Relaxed crystal structures

CeCdV2O8 (I-4m2), relaxed in r2SCAN:
{"group": "I-4m2", "cell": {"a": 7.123, "c": 6.384}, "sites": [["Ce", "2a", 0, 0, 0], ["Cd", "2c", 0, 0.5, 0.25], ["V", "2b", 0, 0, 0.5], ["V", "2d", 0, 0.5, 0.75], ["O", "8i", 0.1823, 0, 0.6748], ["O", "8i", 0.3103, 0, 0.0869]]}
